Relaxed point defects in Cd2ZnTe2Se (Cmc21)

Each is one defect in a periodic cell, named by the atoms that it adds and removes. Nearby atoms may have rearranged, and its site needn't be the most stable one. Unless it was free, the lattice is the bulk crystal's, which may come from another functional.

One Cd vacancy (Cd23Se12Te24Zn12), relaxed in r2SCAN+rVV10:
71
Lattice="13.2825 0 0 13.2825 0 14.315 -6.6413 -11.3909 -7.1575" pbc="T T T"
Zn 6.548 -8.622 -3.868
Cd -2.17 -9.136 -3.624
Cd 2.032 -8.959 -3.587
Te -2.042 -6.36 -2.908
Te 4.528 -10.005 -2.833
Te 2.078 -6.235 -2.85
Te 8.591 -9.922 -2.694
Se -0.017 -10.338 -2.62
Se 6.612 -6.477 -2.638
Zn 12.864 -2.919 -0.362
Zn -0.003 -10.331 -0.152
Zn 6.634 -6.457 -0.173
Cd 11.254 -6.337 -0.069
Cd 4.551 -10.02 -0.017
Cd 2.125 -6.264 -0.043
Cd 8.906 -2.496 -0.002
Cd 8.701 -10.008 0.105
Cd 4.627 -2.371 0.073
Te 8.789 -5.208 0.743
Te 2.556 -0.551 0.742
Te 2.056 -8.96 0.766
Te 11.229 -8.992 0.823
Te 4.558 -5.097 0.768
Te 11.317 -1.249 0.801
Se 13.318 -4.885 0.924
Se 6.598 -8.641 0.954
Se 6.829 -1.216 0.996
Zn 6.68 -8.712 3.419
Zn 13.291 -4.858 3.434
Zn 6.71 -1.151 3.458
Cd 15.501 -1.155 3.531
Cd 11.048 -9.121 3.646
Cd 15.302 -8.978 3.59
Cd 8.734 -5.203 3.573
Cd 4.568 -5.146 3.59
Cd 11.253 -1.345 3.641
Te 4.528 -9.996 4.342
Te 11.244 -6.304 4.303
Te 15.354 -6.243 4.304
Te 8.788 -2.492 4.373
Te 4.593 -2.433 4.36
Se 6.632 -6.499 4.526
Se 13.421 -2.636 4.457
Se 13.242 -10.33 4.57
Te 8.61 -9.967 4.615
Zn 13.361 -2.642 6.947
Zn 6.582 -6.636 7.005
Cd 11.114 -5.78 7.004
Zn 13.162 -10.452 7.058
Cd 15.359 -6.278 7.118
Cd 17.825 -9.864 7.166
Cd 8.736 -2.468 7.195
Cd 17.856 -2.454 7.177
Te 10.769 -9.608 7.899
Te 15.198 -8.976 7.911
Te 17.831 -5.178 7.899
Te 11.241 -1.358 7.886
Te 8.625 -5.19 7.976
Te 15.39 -1.344 7.977
Se 20.017 -8.783 8.056
Se 13.305 -4.862 8.071
Se 19.945 -1.12 8.14
Zn 13.276 -4.913 10.555
Zn 19.915 -1.125 10.623
Cd 17.841 -5.11 10.712
Cd 11.21 -1.297 10.709
Cd 22.034 -5.18 10.807
Cd 15.411 -1.15 10.803
Te 22.043 -2.45 11.501
Te 17.83 -2.43 11.547
Se 13.301 -2.696 11.622
